Relaxed structures from a DFT study of Sn on Ga's site at the intrinsic stacking fault on (111) in GaN (F-43m)

They can include metastable forms and reference structures, such as a clean host or a free molecule. Learned potentials proposed many of the starting structures, and made any amorphous part.

A guest at one site (Ga95N96Sn, charge +1), relaxed in r2SCAN:
192
Lattice="9.543 -5.5097 0 0 11.0193 0 0 0 20.7713" pbc="T T T"
Ga 4.772 -2.755 0
Ga 7.954 -2.756 0.003
Ga 0 0 0.003
Ga 3.181 0 0.003
Ga 6.363 0 0
Ga 1.591 2.755 0.003
Ga 4.771 2.754 0.003
Ga 7.952 2.754 0
Ga 0 5.51 0
Ga 3.181 5.51 0
Ga 6.362 5.509 0
Ga 1.591 8.265 0.003
N 4.771 -2.755 1.949
N 6.362 0 1.949
N 7.953 2.755 1.949
N 0 5.509 1.949
N 3.181 5.509 1.949
N 6.363 5.51 1.949
N 7.954 -2.756 1.952
N 0 0 1.953
N 3.181 0 1.953
N 1.591 2.754 1.953
N 4.771 2.754 1.952
N 1.591 8.266 1.952
Ga 6.362 -3.673 2.59
Ga 1.591 -0.918 2.594
Ga 4.772 -0.919 2.591
Ga 7.952 -0.918 2.59
Ga 0.001 1.836 2.594
Ga 3.181 1.836 2.594
Ga 6.363 1.837 2.59
Ga 1.591 4.592 2.591
Ga 4.773 4.592 2.59
Ga 7.952 4.591 2.591
Ga 0 7.345 2.59
Ga 3.181 7.345 2.59
N 6.36 -3.671 4.542
N 4.772 -0.918 4.545
N 7.95 -0.917 4.542
N 6.365 1.838 4.542
N 1.591 4.591 4.545
N 4.775 4.592 4.542
N 7.953 4.591 4.545
N 0.001 7.343 4.542
N 3.181 7.343 4.542
N 1.591 -0.918 4.551
N 0.001 1.836 4.551
N 3.181 1.836 4.551
Ga 6.362 -1.836 5.184
Ga 9.539 -1.832 5.177
Ga 1.591 0.918 5.185
Ga 4.778 0.92 5.177
Ga 7.953 0.918 5.182
Ga 3.186 3.677 5.177
Ga 6.363 3.673 5.184
Ga 9.542 3.667 5.177
Ga 1.591 6.427 5.184
Ga 4.772 6.428 5.182
Ga 7.947 6.429 5.177
Ga 3.183 9.177 5.177
N 6.364 -1.838 7.14
N 9.536 -1.829 7.134
N 4.782 0.921 7.134
N 7.953 0.918 7.136
N 3.189 3.68 7.134
N 6.361 3.672 7.14
N 9.541 3.663 7.134
N 1.591 6.429 7.14
N 4.772 6.428 7.136
N 7.943 6.43 7.134
N 3.184 9.173 7.134
N 1.591 0.918 7.166
Ga 3.206 -0.015 7.737
Ga 1.591 2.784 7.738
Ga 9.518 5.495 7.737
Ga 7.952 -2.754 7.781
Ga 6.37 -0.003 7.78
Ga 7.947 2.749 7.78
Ga 4.773 2.755 7.781
Ga -0.001 5.518 7.78
Ga 3.183 5.518 7.78
Ga 6.355 5.506 7.78
Ga 1.591 8.263 7.781
Ga 4.778 8.259 7.78
N 4.787 -2.764 9.733
N 7.959 -2.758 9.738
N 3.262 -0.046 9.707
N 6.378 -0.008 9.733
N 7.938 2.745 9.733
N 1.591 2.848 9.707
N 4.765 2.751 9.738
N -0.001 5.527 9.733
N 3.182 5.527 9.733
N 6.347 5.502 9.733
N 9.463 5.463 9.706
N 1.591 8.272 9.738
Ga 6.365 -1.838 10.388
Ga 9.513 -1.793 10.394
Sn 1.591 0.918 10.38
Ga 4.825 0.923 10.394
Ga 7.953 0.918 10.388
Ga 9.521 3.625 10.393
Ga 3.212 3.716 10.394
Ga 6.36 3.671 10.388
Ga 1.591 6.431 10.388
Ga 4.772 6.428 10.388
Ga 7.9 6.433 10.393
Ga 3.204 9.135 10.394
N 3.183 -1.836 12.335
N 6.364 -1.838 12.333
N 4.772 0.917 12.336
N 7.952 0.918 12.334
N 0.001 3.674 12.335
N 3.18 3.674 12.335
N 6.36 3.672 12.333
N 9.541 3.673 12.335
N 1.591 6.43 12.333
N 4.771 6.428 12.334
N 7.952 6.426 12.335
N 1.591 0.918 12.428
Ga 4.779 -2.759 12.991
Ga 7.951 -2.754 12.991
Ga 3.216 -0.02 13.026
Ga 6.369 -0.004 12.991
Ga 1.591 2.795 13.026
Ga 4.773 2.755 12.992
Ga 7.946 2.751 12.991
Ga 0 5.518 12.991
Ga 3.181 5.518 12.991
Ga 6.355 5.505 12.991
Ga 9.508 5.489 13.026
Ga 1.591 8.263 12.992
N 4.773 -2.755 14.933
N 7.954 -2.756 14.932
N 6.363 -0.001 14.933
N 4.77 2.754 14.932
N 7.951 2.755 14.933
N 0.001 5.511 14.933
N 3.18 5.511 14.933
N 6.361 5.508 14.933
N 1.591 8.266 14.932
N 3.186 -0.003 14.951
N 1.591 2.76 14.951
N 9.539 5.507 14.951
Ga 9.54 -3.671 15.596
Ga 4.78 -0.923 15.597
Ga 7.954 -0.918 15.587
Ga 3.185 1.838 15.596
Ga 6.361 1.835 15.587
Ga 1.591 4.601 15.597
Ga 4.77 4.591 15.587
Ga 7.945 4.587 15.597
Ga -0.001 7.348 15.587
Ga 3.182 7.347 15.587
Ga 6.363 7.344 15.587
Ga 1.591 10.097 15.596
N 6.363 -3.674 17.53
N 1.591 -0.919 17.536
N 4.774 -0.92 17.536
N 7.954 -0.919 17.53
N 0 1.837 17.536
N 3.182 1.837 17.536
N 6.361 1.836 17.53
N 1.591 4.594 17.536
N 4.771 4.591 17.53
N 7.95 4.59 17.536
N 0 7.347 17.53
N 3.181 7.347 17.53
Ga 7.952 -4.592 18.183
Ga 3.182 -1.837 18.183
Ga 6.365 -1.838 18.183
Ga 1.591 0.918 18.185
Ga 4.773 0.918 18.183
Ga 7.953 0.918 18.179
Ga 0 3.674 18.183
Ga 3.181 3.674 18.183
Ga 6.359 3.671 18.183
Ga 1.591 6.431 18.183
Ga 4.772 6.428 18.179
Ga -0.001 9.182 18.183
N 7.953 -4.592 20.128
N 3.181 -1.836 20.128
N 6.364 -1.838 20.128
N 1.591 0.918 20.13
N 4.772 0.918 20.128
N 7.953 0.918 20.125
N 0.001 3.673 20.128
N 3.181 3.673 20.128
N 6.361 3.672 20.128
N 1.591 6.429 20.128
N 4.772 6.428 20.125
N 0 9.183 20.128

A guest at one site (Ga95N96Sn, charge +1), relaxed in r2SCAN:
192
Lattice="9.543 -5.5097 0 0 11.0193 0 0 0 20.7713" pbc="T T T"
N 4.766 -2.752 1.946
N 7.951 -2.756 1.947
N 0 0 1.948
N 3.182 0.001 1.947
N 1.592 2.754 1.947
N 4.777 2.758 1.946
N 7.954 2.754 1.947
N 0 5.503 1.946
N 6.362 5.511 1.947
N 1.59 8.263 1.947
N 6.362 0 1.951
N 3.181 5.51 1.951
Ga 6.355 -3.669 2.577
Ga 1.593 -0.919 2.579
Ga 4.771 -0.917 2.588
Ga 7.952 -0.92 2.588
Ga 0 1.838 2.579
Ga 3.189 1.841 2.577
Ga 6.364 1.837 2.588
Ga 1.592 4.589 2.588
Ga 4.773 4.593 2.588
Ga 7.951 4.59 2.579
Ga 0 7.338 2.577
Ga 3.179 7.346 2.588
N 6.348 -3.665 4.532
N 1.59 -0.918 4.543
N 4.767 -0.915 4.544
N 7.952 -0.924 4.544
N 0 1.835 4.543
N 3.196 1.845 4.532
N 6.368 1.839 4.544
N 1.592 4.586 4.545
N 4.776 4.595 4.544
N 7.954 4.592 4.543
N 0 7.329 4.532
N 3.176 7.348 4.544
Ga 7.932 -4.579 5.134
Ga 1.612 0.93 5.134
Ga 0 9.159 5.134
Ga 3.183 -1.837 5.186
Ga 6.356 -1.832 5.182
Ga 4.779 0.921 5.182
Ga 7.952 0.91 5.182
Ga 0 3.674 5.186
Ga 3.188 3.678 5.182
Ga 6.361 3.672 5.186
Ga 1.592 6.42 5.182
Ga 4.764 6.431 5.182
N 7.874 -4.546 7.106
N 3.176 -1.833 7.143
N 6.347 -1.828 7.137
N 4.787 0.927 7.137
N 7.953 0.901 7.137
N 1.67 0.964 7.106
N 0.001 3.666 7.143
N 3.197 3.682 7.137
N 6.368 3.676 7.143
N 1.591 6.41 7.137
N 4.757 6.437 7.137
N 0.001 9.091 7.106
Ga 4.769 -2.753 7.796
Ga 7.931 -2.707 7.799
Sn 0 0 7.79
Ga 3.234 -0.005 7.799
Ga 6.363 0 7.794
Ga 7.923 2.712 7.799
Ga 1.613 2.803 7.799
Ga 4.775 2.756 7.796
Ga 0.001 5.506 7.796
Ga 3.182 5.51 7.794
Ga 6.31 5.505 7.799
Ga 1.621 8.221 7.799
N 4.77 -2.754 9.741
N 7.952 -2.756 9.741
N 3.182 0.001 9.741
N 6.363 0 9.739
N 1.592 2.754 9.741
N 4.774 2.756 9.741
N 7.954 2.754 9.741
N 0.001 5.508 9.741
N 3.182 5.51 9.739
N 6.362 5.511 9.741
N 1.59 8.264 9.741
N 0.001 0 9.835
Ga 7.918 -4.571 10.433
Ga 3.183 -1.837 10.4
Ga 6.356 -1.832 10.399
Ga 1.626 0.938 10.434
Ga 4.779 0.921 10.399
Ga 7.952 0.911 10.399
Ga 0.001 3.674 10.4
Ga 3.188 3.677 10.399
Ga 6.361 3.672 10.4
Ga 1.592 6.42 10.399
Ga 4.765 6.431 10.399
Ga 0.001 9.142 10.434
N 3.181 -1.836 12.34
N 6.362 -1.836 12.339
N 4.772 0.918 12.339
N 7.953 0.918 12.339
N 0 3.672 12.34
N 3.181 3.673 12.339
N 6.363 3.673 12.34
N 1.591 6.428 12.339
N 4.771 6.428 12.339
N 7.948 -4.589 12.357
N 1.595 0.921 12.357
N 0 9.178 12.357
Ga 4.772 -2.755 12.991
Ga 7.952 -2.748 12.999
Ga 0 0 12.998
Ga 3.188 -0.003 12.999
Ga 6.362 0 12.991
Ga 1.592 2.761 12.999
Ga 4.771 2.754 12.991
Ga 7.947 2.75 12.999
Ga 0 5.51 12.991
Ga 3.181 5.509 12.991
Ga 6.356 5.507 12.999
Ga 1.596 8.26 12.999
N 4.772 -2.755 14.934
N 7.953 -2.753 14.939
N 0 0 14.938
N 3.183 -0.001 14.939
N 6.362 0 14.934
N 1.591 2.756 14.939
N 4.771 2.754 14.934
N 7.951 2.754 14.939
N 0 5.51 14.934
N 3.181 5.509 14.934
N 6.361 5.509 14.939
N 1.592 8.263 14.939
Ga 6.362 -3.673 15.586
Ga 1.592 -0.919 15.587
Ga 4.774 -0.919 15.586
Ga 7.953 -0.916 15.586
Ga 0 1.837 15.587
Ga 3.182 1.837 15.586
Ga 6.361 1.835 15.586
Ga 1.591 4.593 15.586
Ga 4.77 4.59 15.586
Ga 7.952 4.591 15.587
Ga 0 7.346 15.586
Ga 3.183 7.345 15.586
N 6.362 -3.673 17.531
N 1.591 -0.918 17.531
N 4.772 -0.919 17.531
N 7.953 -0.918 17.531
N 0 1.836 17.531
N 3.182 1.837 17.531
N 6.362 1.836 17.531
N 1.591 4.592 17.531
N 4.771 4.591 17.531
N 7.953 4.591 17.531
N 0 7.346 17.531
N 3.182 7.346 17.531
Ga 7.953 -4.591 18.176
Ga 3.181 -1.837 18.175
Ga 6.363 -1.837 18.177
Ga 1.591 0.918 18.176
Ga 4.772 0.918 18.177
Ga 7.953 0.918 18.177
Ga 0 3.673 18.175
Ga 3.181 3.673 18.177
Ga 6.362 3.673 18.175
Ga 1.591 6.428 18.177
Ga 4.772 6.427 18.177
Ga 0 9.182 18.176
N 7.953 -4.591 20.125
N 3.18 -1.836 20.124
N 6.362 -1.836 20.126
N 1.591 0.918 20.125
N 4.772 0.918 20.126
N 7.953 0.917 20.126
N 0 3.672 20.124
N 3.182 3.673 20.126
N 6.364 3.674 20.124
N 1.591 6.427 20.126
N 4.771 6.428 20.126
N 0 9.182 20.125
Ga 4.77 -2.754 20.765
Ga 7.953 -2.755 20.765
Ga 0 0 20.764
Ga 3.182 0 20.765
Ga 6.362 0 20.768
Ga 1.591 2.755 20.765
Ga 4.774 2.756 20.765
Ga 7.953 2.754 20.765
Ga 0 5.507 20.765
Ga 3.181 5.51 20.768
Ga 6.362 5.51 20.765
Ga 1.591 8.264 20.765

A guest at one site (Ga95N96Sn, charge +1), relaxed in r2SCAN:
192
Lattice="9.543 -5.5097 0 0 11.0193 0 0 0 20.7713" pbc="T T T"
Ga 4.775 -2.757 0.008
Ga 7.953 -2.754 0.009
Ga 0.001 0 0.01
Ga 3.182 -0.001 0.009
Ga 6.363 0 0.005
Ga 1.591 2.755 0.009
Ga 4.769 2.753 0.009
Ga 7.952 2.754 0.009
Ga 0.001 5.513 0.008
Ga 3.182 5.509 0.005
Ga 6.362 5.509 0.009
Ga 1.592 8.264 0.009
N 4.774 -2.756 1.954
N 7.954 -2.755 1.955
N 0.001 0 1.956
N 3.181 -0.001 1.955
N 6.363 0 1.951
N 1.591 2.755 1.955
N 4.77 2.754 1.954
N 7.953 2.755 1.955
N 0.001 5.511 1.954
N 3.182 5.509 1.951
N 6.363 5.509 1.955
N 1.591 8.265 1.955
Ga 6.364 -3.674 2.6
Ga 1.591 -0.918 2.601
Ga 4.773 -0.919 2.597
Ga 7.953 -0.918 2.597
Ga 0.001 1.836 2.601
Ga 3.18 1.836 2.6
Ga 6.362 1.836 2.597
Ga 1.591 4.592 2.597
Ga 4.771 4.591 2.597
Ga 7.953 4.591 2.601
Ga 0.001 7.347 2.6
Ga 3.182 7.345 2.597
N 4.773 -0.918 4.546
N 7.953 -0.918 4.547
N 6.363 1.836 4.547
N 1.591 4.591 4.547
N 4.772 4.591 4.547
N 3.182 7.346 4.546
N 6.364 -3.674 4.55
N 1.591 -0.918 4.552
N 0.001 1.836 4.552
N 3.18 1.836 4.55
N 7.954 4.591 4.552
N 0.001 7.347 4.55
Ga 7.954 -4.592 5.193
Ga 3.183 -1.838 5.187
Ga 6.362 -1.836 5.188
Ga 1.591 0.918 5.193
Ga 4.773 0.918 5.188
Ga 7.953 0.918 5.188
Ga 0.001 3.674 5.187
Ga 3.182 3.673 5.188
Ga 6.361 3.672 5.187
Ga 1.591 6.427 5.188
Ga 4.772 6.428 5.188
Ga 0.001 9.183 5.193
N 3.184 -1.838 7.139
N 6.361 -1.836 7.14
N 4.774 0.919 7.14
N 7.953 0.916 7.14
N 0.001 3.675 7.139
N 3.183 3.674 7.14
N 6.36 3.672 7.139
N 1.591 6.426 7.14
N 4.771 6.428 7.14
N 7.953 -4.592 7.151
N 1.591 0.918 7.151
N 0.001 9.183 7.151
Ga 4.773 -2.756 7.782
Ga 7.953 -2.748 7.776
Ga 0.001 0 7.786
Ga 3.188 -0.003 7.776
Ga 6.363 0 7.781
Ga 1.592 2.762 7.776
Ga 4.771 2.754 7.782
Ga 7.947 2.751 7.776
Ga 0.001 5.511 7.782
Ga 3.182 5.509 7.781
Ga 6.356 5.506 7.776
Ga 1.597 8.26 7.776
N 4.772 -2.755 9.736
N 7.951 -2.744 9.731
N 3.192 -0.003 9.731
N 6.363 0 9.733
N 7.945 2.748 9.731
N 1.593 2.765 9.731
N 4.772 2.755 9.736
N 0.001 5.509 9.736
N 3.182 5.51 9.733
N 6.353 5.506 9.731
N 1.599 8.257 9.731
N 0.001 0 9.765
Ga 7.928 -4.577 10.331
Ga 1.616 0.933 10.331
Ga 0.001 9.154 10.331
Ga 3.184 -1.838 10.375
Ga 6.357 -1.832 10.374
Ga 4.78 0.92 10.374
Ga 7.952 0.911 10.374
Ga 0.001 3.676 10.375
Ga 3.187 3.678 10.374
Ga 6.36 3.672 10.375
Ga 1.593 6.42 10.374
Ga 4.765 6.43 10.374
N 7.872 -4.545 12.302
N 3.177 -1.834 12.331
N 6.349 -1.827 12.328
N 4.787 0.925 12.328
N 7.951 0.901 12.328
N 1.672 0.965 12.302
N 0 3.668 12.331
N 3.195 3.682 12.328
N 6.367 3.675 12.331
N 1.592 6.411 12.328
N 4.757 6.435 12.328
N 0 9.089 12.302
Ga 4.771 -2.754 12.981
Ga 7.933 -2.705 12.986
Sn 0.001 0 12.974
Ga 3.235 -0.008 12.986
Ga 6.363 0 12.982
Ga 7.92 2.712 12.986
Ga 1.611 2.805 12.986
Ga 4.773 2.755 12.981
Ga 0.001 5.508 12.981
Ga 3.182 5.509 12.982
Ga 6.309 5.502 12.986
Ga 1.624 8.222 12.986
N 4.773 -2.756 14.928
N 7.953 -2.754 14.93
N 3.182 -0.001 14.93
N 6.362 0 14.929
N 1.591 2.756 14.93
N 4.771 2.754 14.928
N 7.952 2.754 14.93
N 0 5.51 14.928
N 3.181 5.509 14.929
N 6.362 5.508 14.93
N 1.592 8.264 14.93
N 0 0 15.024
Ga 6.36 -3.672 15.587
Ga 1.626 -0.939 15.622
Ga 4.779 -0.922 15.589
Ga 7.953 -0.911 15.589
Ga 3.184 1.838 15.587
Ga 6.356 1.832 15.589
Ga 0.001 1.876 15.622
Ga 1.591 4.599 15.589
Ga 4.765 4.588 15.589
Ga 7.918 4.571 15.622
Ga 0 7.343 15.587
Ga 3.188 7.342 15.589
N 6.364 -3.674 17.529
N 1.596 -0.921 17.548
N 4.773 -0.92 17.53
N 7.954 -0.917 17.53
N 0.001 1.842 17.548
N 3.18 1.836 17.529
N 6.361 1.836 17.53
N 1.59 4.592 17.53
N 4.771 4.59 17.53
N 7.948 4.588 17.548
N 0.001 7.347 17.529
N 3.183 7.346 17.53
Ga 7.95 -4.59 18.193
Ga 3.19 -1.841 18.194
Ga 6.364 -1.837 18.184
Ga 1.595 0.92 18.193
Ga 4.771 0.917 18.184
Ga 7.953 0.919 18.184
Ga 0.001 3.682 18.194
Ga 3.18 3.673 18.184
Ga 6.355 3.668 18.194
Ga 1.592 6.429 18.184
Ga 4.773 6.426 18.184
Ga 0.001 9.179 18.193
N 7.953 -4.592 20.133
N 3.184 -1.838 20.134
N 6.364 -1.837 20.127
N 1.591 0.918 20.133
N 4.771 0.917 20.127
N 7.953 0.919 20.127
N 0.001 3.676 20.134
N 3.181 3.672 20.127
N 6.36 3.671 20.134
N 1.591 6.429 20.127
N 4.773 6.427 20.127
N 0.001 9.182 20.133

A guest at one site (Ga95N96Sn, charge +1), relaxed in r2SCAN:
192
Lattice="9.543 -5.5097 0 0 11.0193 0 0 0 20.7713" pbc="T T T"
N 4.767 -2.752 1.947
N 7.938 -2.746 1.935
N 0.001 0.001 1.947
N 3.18 0.001 1.947
N 6.358 0.004 1.947
N 1.591 2.754 1.947
N 4.786 2.764 1.935
N 7.958 2.757 1.947
N -0.001 5.505 1.947
N 3.182 5.505 1.947
N 6.366 5.514 1.947
N 1.591 8.248 1.935
Ga 9.522 -3.66 2.538
Ga 3.202 1.849 2.538
Ga 1.591 10.077 2.538
Ga 4.773 -0.919 2.588
Ga 7.947 -0.913 2.585
Ga 6.37 1.84 2.585
Ga 9.542 1.83 2.585
Ga 1.591 4.594 2.588
Ga 4.778 4.597 2.585
Ga 7.951 4.591 2.588
Ga 3.183 7.339 2.585
Ga 6.355 7.349 2.585
N 6.347 -3.665 4.54
N 9.463 -3.626 4.512
N 4.768 -0.915 4.545
N 7.938 -0.909 4.54
N 6.377 1.845 4.54
N 3.261 1.883 4.512
N 1.591 4.588 4.545
N 4.786 4.601 4.54
N 7.957 4.594 4.545
N 0 7.33 4.54
N 3.182 7.33 4.54
N 1.591 10.009 4.512
Ga 6.361 -1.835 5.198
Ga 9.523 -1.786 5.201
Sn 1.591 0.919 5.193
Ga 4.825 0.911 5.201
Ga 7.953 0.919 5.196
Ga 9.51 3.631 5.201
Ga 3.201 3.723 5.201
Ga 6.364 3.674 5.198
Ga 1.591 6.427 5.198
Ga 4.772 6.429 5.196
Ga 7.9 6.421 5.201
Ga 3.214 9.141 5.201
N 7.952 -4.591 7.144
N 3.181 -1.836 7.144
N 6.362 -1.836 7.144
N 4.772 0.919 7.144
N 7.953 0.919 7.143
N 0 3.674 7.144
N 3.181 3.674 7.144
N 6.362 3.674 7.144
N 1.591 6.429 7.144
N 4.772 6.429 7.143
N 0 9.183 7.144
N 1.591 0.919 7.24
Ga 4.777 -2.759 7.805
Ga 7.95 -2.753 7.804
Ga 3.217 -0.02 7.838
Ga 6.369 -0.002 7.805
Ga 9.542 0.008 7.805
Ga 1.591 2.796 7.838
Ga 4.774 2.757 7.804
Ga 7.947 2.751 7.805
Ga 3.182 5.517 7.805
Ga 6.356 5.508 7.805
Ga 9.508 5.49 7.838
Ga 1.591 8.262 7.804
N 4.772 -2.754 9.744
N 7.953 -2.754 9.744
N 6.362 0.001 9.744
N 4.771 2.755 9.744
N 7.953 2.755 9.744
N 0 5.51 9.744
N 3.181 5.51 9.744
N 6.362 5.51 9.744
N 1.591 8.266 9.744
N 3.186 -0.002 9.761
N 1.591 2.761 9.761
N 9.539 5.508 9.761
Ga 7.947 -4.588 10.406
Ga 6.362 -1.836 10.398
Ga 9.538 -1.832 10.406
Ga 1.591 0.919 10.404
Ga 4.778 0.922 10.406
Ga 7.953 0.919 10.398
Ga 3.187 3.678 10.406
Ga 6.363 3.674 10.398
Ga 1.591 6.428 10.398
Ga 4.772 6.429 10.398
Ga 0 9.177 10.406
Ga 3.182 9.177 10.406
N 7.951 -4.59 12.344
N 3.181 -1.838 12.344
N 6.362 -1.836 12.34
N 9.542 -1.835 12.344
N 1.591 0.919 12.342
N 4.773 0.92 12.344
N 7.953 0.919 12.339
N 3.182 3.674 12.344
N 6.362 3.674 12.34
N 1.591 6.428 12.34
N 4.772 6.429 12.339
N 0 9.182 12.344
Ga 4.772 -2.755 12.989
Ga 7.951 -2.753 12.991
Ga 0 0 12.989
Ga 3.182 0 12.989
Ga 6.363 0 12.989
Ga 1.591 2.756 12.989
Ga 4.773 2.756 12.991
Ga 7.952 2.755 12.989
Ga 0 5.511 12.989
Ga 3.181 5.511 12.989
Ga 6.361 5.51 12.989
Ga 1.591 8.263 12.991
N 4.772 -2.755 14.934
N 7.952 -2.754 14.935
N 0 0.001 14.933
N 3.181 0.001 14.933
N 6.362 0 14.934
N 1.591 2.755 14.934
N 4.772 2.756 14.936
N 7.952 2.755 14.934
N 0 5.511 14.934
N 3.181 5.511 14.934
N 6.362 5.51 14.934
N 1.591 8.264 14.935
Ga 6.362 -3.673 15.58
Ga 1.591 -0.918 15.579
Ga 4.771 -0.918 15.578
Ga 7.953 -0.917 15.58
Ga 0 1.837 15.579
Ga 3.181 1.837 15.579
Ga 6.362 1.837 15.58
Ga 1.591 4.592 15.578
Ga 4.772 4.592 15.58
Ga 7.953 4.592 15.578
Ga 0 7.347 15.58
Ga 3.181 7.347 15.58
N 6.361 -3.672 17.529
N 1.591 -0.918 17.528
N 4.77 -0.917 17.527
N 7.952 -0.917 17.529
N 0 1.837 17.528
N 3.181 1.837 17.528
N 6.363 1.837 17.529
N 1.591 4.591 17.527
N 4.772 4.592 17.529
N 7.954 4.593 17.527
N 0 7.346 17.529
N 3.181 7.346 17.529
Ga 7.952 -4.591 18.168
Ga 3.181 -1.836 18.168
Ga 6.36 -1.835 18.168
Ga 1.591 0.919 18.167
Ga 4.772 0.919 18.168
Ga 7.953 0.919 18.172
Ga 0 3.674 18.168
Ga 3.182 3.674 18.168
Ga 6.364 3.675 18.168
Ga 1.591 6.426 18.168
Ga 4.772 6.428 18.172
Ga 0 9.183 18.168
N 7.953 -4.589 20.122
N 3.18 -1.837 20.122
N 6.357 -1.833 20.12
N 9.542 -1.837 20.122
N 1.591 0.919 20.123
N 4.772 0.92 20.122
N 7.953 0.919 20.125
N 3.183 3.673 20.122
N 6.368 3.677 20.12
N 1.591 6.422 20.12
N 4.772 6.428 20.125
N 0.002 9.183 20.122
Ga 4.77 -2.754 20.762
Ga 7.946 -2.75 20.751
Ga 3.183 0 20.753
Ga 6.361 0.002 20.762
Ga 1.591 2.757 20.753
Ga 4.779 2.76 20.751
Ga 7.955 2.756 20.762
Ga -0.001 5.508 20.762
Ga 3.182 5.508 20.762
Ga 6.363 5.512 20.762
Ga 9.542 5.509 20.753
Ga 1.591 8.257 20.751
